Relaxed structures: F-43m AlAs(110) on Cmcm Sr2Ta2O7(010)

1 cell of AlAs(110) on 1 of Sr2Ta2O7(010), with [1-10] along [100]; the film is strained by +0.4% and −1.3% in the plane and +0.2% along its normal. The learned potential PET-MAD placed the film on the substrate, for up to three pairs of terminations. DFT then relaxed up to 6 Å on each side of the interface, with the rest of the substrate held and the rest of the film rigid, and the same atoms of each slab alone.

The interface (9 Al, 9 As, 28 O, 8 Sr and 8 Ta atoms), relaxed in r2SCAN+rVV10:
62
Lattice="3.9549 0 0 0 5.6893 0 0 0 57.6" pbc="T T F"
O 1.979 2.858 7.28
O 1.978 5.657 7.292
Sr 0 4.257 7.785
Ta 1.979 1.418 8.399
O 0 1.422 8.762
O 1.977 0.03 10.129
O 1.975 2.824 10.12
Sr 0.005 1.424 11.365
Ta 1.982 4.268 11.353
O 0 4.267 11.561
O 1.977 0 12.843
O 1.977 2.845 12.843
O 0 1.422 14.124
Ta 1.977 1.422 14.34
Sr 0 4.267 14.298
O 1.977 2.893 15.548
O 1.977 5.641 15.548
O 0 4.267 16.907
Ta 1.977 4.267 17.194
O 1.977 2.907 18.465
O 1.977 5.627 18.465
Sr 0 1.422 18.631
Sr 1.977 4.267 20.647
O 0 0.062 20.813
O 0 2.783 20.813
Ta 0 1.422 22.085
O 1.977 1.422 22.371
O 0 0.048 23.73
O 0 2.796 23.73
Ta 0 4.267 24.939
Sr 1.977 1.422 24.98
O 1.977 4.267 25.154
O 0 0 26.435
O 0 2.845 26.435
O 1.977 1.448 27.735
Ta 3.954 1.447 27.944
Sr 1.977 4.267 27.873
O 3.954 5.502 28.969
O 3.954 2.779 29.28
O 1.976 4.268 30.535
Ta 3.953 4.54 30.79
O 3.953 0.495 31.502
Sr 1.976 1.861 31.982
O 3.953 3.434 32.396
Al 3.953 4.14 34.155
As 1.975 5.478 34.162
As 3.952 2.557 36.051
Al 1.974 1.116 36.163
Al 3.951 3.966 38.093
As 1.974 5.399 38.15
Al 1.972 1.135 40.124
As 3.951 2.57 40.125
Al 3.95 3.98 42.131
As 1.974 5.414 42.132
Al 1.972 1.135 44.139
As 3.951 2.57 44.139
Al 3.953 3.999 46.121
As 1.976 5.445 46.165
As 0.001 2.562 48.124
Al 1.98 1.123 48.245
Al 3.951 4.418 49.673
As 1.975 5.585 50.371

The strained slab of F-43m AlAs(110) alone (9 Al and 9 As atoms), relaxed in r2SCAN+rVV10:
18
Lattice="3.9549 0 0 0 5.6893 0 0 0 30.24" pbc="T T F"
As 1.97 5.596 6.883
Al 3.946 4.428 7.579
Al 1.975 1.133 9.007
As 3.951 2.572 9.127
Al 3.947 4.005 11.129
As 1.97 5.451 11.086
Al 1.968 1.145 13.111
As 3.946 2.579 13.111
Al 3.945 3.989 15.118
As 1.969 5.423 15.118
Al 1.968 1.145 17.125
As 3.946 2.579 17.125
Al 3.948 4.008 19.108
As 1.971 5.454 19.152
As 3.951 2.571 21.11
Al 1.975 1.133 21.232
Al 3.946 4.427 22.66
As 1.97 5.594 23.357
